Relaxed structures from a DFT study of an adlayer of SiH on Si-terminated IrSi(011) (axes b < a < c)

They can include metastable forms and reference structures, such as a clean host or a free molecule. Learned potentials proposed many of the starting structures, and made any amorphous part.

A slab (H22Ir48Si70), relaxed in rev-vdW-DF2 with the first 48 atoms held:
140
Lattice="13.176 0 0 -5.5698 11.9409 0 0 0 25" pbc="T T F"
Si 6.923 2.416 6
Si -0.296 2.818 6
Si 2.237 5.401 6
Si 8.194 5.803 6
Si -2.449 8.386 6
Si 3.507 8.788 6
Si 6.04 11.371 6
Si -1.179 11.774 6
Ir 0.398 0.6 6.788
Ir 4.62 2.107 6.788
Ir 8.888 3.585 6.788
Ir -0.066 5.092 6.788
Ir 4.201 6.571 6.788
Ir 8.423 8.078 6.788
Ir -0.485 9.556 6.788
Ir 3.737 11.063 6.788
Ir 6.696 0.194 7.05
Ir 10.963 1.672 7.05
Ir 2.009 3.179 7.05
Ir 6.277 4.657 7.05
Ir -2.677 6.164 7.05
Ir 1.59 7.643 7.05
Ir 5.812 9.15 7.05
Ir -3.096 10.628 7.05
Si 2.703 0.961 7.837
Si 8.66 1.364 7.837
Si 11.193 3.947 7.837
Si 3.973 4.349 7.837
Si 6.506 6.932 7.837
Si -0.713 7.334 7.837
Si 1.82 9.917 7.837
Si 7.777 10.319 7.837
Si 12.434 0.724 8.916
Si 5.215 1.126 8.916
Si 7.747 3.709 8.916
Si 0.528 4.111 8.916
Si 3.061 6.694 8.916
Si 9.018 7.096 8.916
Si -1.625 9.68 8.916
Si 4.331 10.082 8.916
Ir 10.131 0.415 9.704
Ir 1.222 1.894 9.704
Ir 5.444 3.401 9.704
Ir 9.712 4.879 9.704
Ir 0.758 6.386 9.704
Ir 5.025 7.864 9.704
Ir -3.929 9.371 9.704
Ir 0.339 10.849 9.704
Ir -1.853 7.495 9.896
Ir 3.315 0.015 10.015
Ir 7.554 1.528 10.019
Ir -1.368 2.992 10.021
Ir 2.855 4.513 10.006
Ir 7.104 5.945 9.952
Ir 2.444 8.974 10.021
Ir 6.638 10.417 9.994
Si -1.196 5.297 10.644
Si 3.502 2.292 10.716
Si 9.526 2.675 10.744
Si 4.868 5.65 10.717
Si 0.138 8.61 10.698
Si -4.538 11.593 10.696
Si 2.651 11.237 10.774
Si 7.324 8.191 10.903
Si 0.085 2.007 11.849
Si 6.075 2.486 11.838
Si 1.333 5.39 11.811
Si -3.311 8.536 11.817
Si -0.751 11.023 11.82
Si 5.165 11.424 11.803
Si 8.51 5.117 11.862
Si 3.991 8.023 11.883
Ir -2.671 6.26 12.449
Ir 6.773 0.22 12.636
Ir 2.008 3.191 12.696
Ir 1.564 7.719 12.701
Ir 7.42 11.71 12.698
Ir 10.954 1.754 12.764
Ir -0.658 4.202 12.752
Ir 6.314 4.867 12.761
Ir 3.559 5.749 12.769
Ir -1.055 8.771 12.762
Ir -2.972 10.834 12.815
Ir 4.11 1.295 12.861
Ir 8.282 2.766 12.858
Ir 5.983 9.195 12.945
Ir 3.326 10.152 12.972
Si 4.328 3.607 13.347
Si -0.413 6.513 13.339
Ir 8.09 7.377 13.463
Si 0.938 9.914 13.502
Si 10.247 4.041 13.567
Si 8.355 9.706 13.574
Si 9 0.579 13.697
Si 1.705 1.002 13.678
Si 5.543 6.907 13.712
Si -2.667 7.486 14.482
Si 5.231 10.719 14.634
Si 6.033 0.106 14.93
Si 11.534 0.972 14.934
Si -1.752 11.153 14.928
Si 6.081 4.149 15.021
Si 1.184 7.213 15.023
H 0.864 10.009 15.018
Si 4.84 2.06 15.12
Si 1.707 3.602 15.052
Si 2.812 5.622 15.104
Si 7.858 2.733 15.227
Si -0.531 3.963 15.189
Si 3.354 9.186 15.25
Si 6.875 8.796 15.271
Si 0.581 0.608 15.736
Si 8.259 6.495 15.74
Si 9.847 4.788 15.8
Si -1.033 6.129 15.813
H 3.188 0.206 15.894
Si 8.117 0.553 15.948
Si 4.993 7.595 15.903
H 6.233 10.298 15.858
H 4.283 10.375 15.944
H 0.727 8.271 15.979
Si -2.53 9.278 16.036
H 10.654 1.404 16.098
H 2.279 2.719 16.101
H -1.288 3.034 16.093
H 5.367 4.832 16.135
H 8.905 3.441 16.212
H 3.638 5.762 16.348
Si -4.67 10.252 16.305
H 4.046 2.235 16.368
H 7.028 5.968 16.423
H 2.425 9.585 16.363
H 8.764 7.447 16.817
H 0.822 1.317 17.05
H 10.381 4.591 17.201
H -0.837 6.614 17.22
H 8.603 0.269 17.343
H 4.949 7.128 17.325
H -1.931 8.826 17.341
H 7.987 10.072 17.712

A slab (H22Ir48Si70), relaxed in rev-vdW-DF2 with the first 48 atoms held:
140
Lattice="13.176 0 0 -5.5698 11.9409 0 0 0 25" pbc="T T F"
Si 6.923 2.416 6
Si -0.296 2.818 6
Si 2.237 5.401 6
Si 8.194 5.803 6
Si -2.449 8.386 6
Si 3.507 8.788 6
Si 6.04 11.371 6
Si -1.179 11.774 6
Ir 0.398 0.6 6.788
Ir 4.62 2.107 6.788
Ir 8.888 3.585 6.788
Ir -0.066 5.092 6.788
Ir 4.201 6.571 6.788
Ir 8.423 8.078 6.788
Ir -0.485 9.556 6.788
Ir 3.737 11.063 6.788
Ir 6.696 0.194 7.05
Ir 10.963 1.672 7.05
Ir 2.009 3.179 7.05
Ir 6.277 4.657 7.05
Ir -2.677 6.164 7.05
Ir 1.59 7.643 7.05
Ir 5.812 9.15 7.05
Ir -3.096 10.628 7.05
Si 2.703 0.961 7.837
Si 8.66 1.364 7.837
Si 11.193 3.947 7.837
Si 3.973 4.349 7.837
Si 6.506 6.932 7.837
Si -0.713 7.334 7.837
Si 1.82 9.917 7.837
Si 7.777 10.319 7.837
Si 12.434 0.724 8.916
Si 5.215 1.126 8.916
Si 7.747 3.709 8.916
Si 0.528 4.111 8.916
Si 3.061 6.694 8.916
Si 9.018 7.096 8.916
Si -1.625 9.68 8.916
Si 4.331 10.082 8.916
Ir 10.131 0.415 9.704
Ir 1.222 1.894 9.704
Ir 5.444 3.401 9.704
Ir 9.712 4.879 9.704
Ir 0.758 6.386 9.704
Ir 5.025 7.864 9.704
Ir -3.929 9.371 9.704
Ir 0.339 10.849 9.704
Ir 3.325 0.019 9.898
Ir 7.111 5.983 9.907
Ir -1.845 7.479 9.916
Ir 2.426 8.956 9.923
Ir 7.542 1.489 10.029
Ir -1.362 2.992 10.013
Ir 2.852 4.479 9.984
Ir 6.624 10.421 9.985
Si -4.542 11.616 10.638
Si 9.536 2.647 10.715
Si -1.155 5.275 10.663
Si 4.797 5.681 10.701
Si 0.111 8.654 10.701
Si 3.513 2.24 10.787
Si 2.669 11.172 10.846
Si 7.291 8.199 10.855
Si 6.008 2.32 11.834
Si 8.517 4.982 11.833
Si 1.332 5.338 11.825
Si -3.37 8.36 11.757
Si -0.76 10.979 11.848
Si 5.127 11.416 11.815
Si 0.107 2.016 11.855
Si 3.96 8.087 11.876
Ir 6.219 4.78 12.397
Ir -2.664 6.109 12.425
Ir -3.109 10.728 12.388
Ir 1.564 7.706 12.456
Ir 7.39 11.703 12.649
Ir 6.776 0.121 12.744
Ir 10.958 1.776 12.727
Ir 2.114 3.171 12.713
Ir 8.207 2.73 12.768
Ir -0.599 4.162 12.792
Ir -1.153 8.706 12.847
Ir 6.01 9.153 12.932
Ir 4.116 1.166 13.034
Ir 3.586 5.801 12.951
Ir 3.37 10.196 13.163
Si 4.378 3.607 13.436
Ir 8.083 7.257 13.419
Si -0.394 6.527 13.518
Si 8.348 9.675 13.527
Si 1.764 0.882 13.584
Si 5.682 6.824 13.552
Si 0.972 9.783 13.607
Si 9.074 0.639 13.736
Si 10.276 3.966 13.678
Si -2.865 7.398 14.361
Si 2.088 6.738 14.619
Si 5.299 10.725 14.681
Si 11.685 0.939 14.852
Si 7.259 2.889 14.958
Si -1.974 9.564 15.038
Si 6.371 0.288 15.084
Si 2.077 3.335 15.126
H 0.78 9.766 15.115
Si 4.956 2.312 15.195
Si -0.164 3.843 15.177
Si 6.848 8.694 15.231
Si -1.509 11.832 15.161
Si 4.388 5.835 15.366
H 2.195 8.018 15.508
Si 3.335 9.369 15.504
Si 0.71 0.509 15.672
Si 0.137 6.049 15.735
Si 8.151 6.164 15.688
H -2.437 6.884 15.701
H 2.638 2.145 15.827
Si -4.245 10.154 15.846
H 6.478 10.245 15.808
H 2.837 4.428 15.901
Si 8.387 1.066 15.973
H 10.907 1.496 16.038
Si 9.854 4.544 15.966
Si 6.349 4.75 16.138
H 4.465 10.594 16.05
H -1.012 3.126 16.186
H -1.228 9.024 16.247
Si 4.942 7.848 16.344
H 3.466 0.33 16.476
H 4.597 2.462 16.64
H 2.517 9.976 16.61
H 9.361 3.405 16.808
H -2.222 5.136 16.788
H 8.374 7.111 16.849
H 0.982 1.138 17.019
H 0.017 6.842 17.002
H -4.41 9.611 17.245
H 8.804 0.836 17.396
H 6.231 4.443 17.61
H 5.123 7.828 17.839
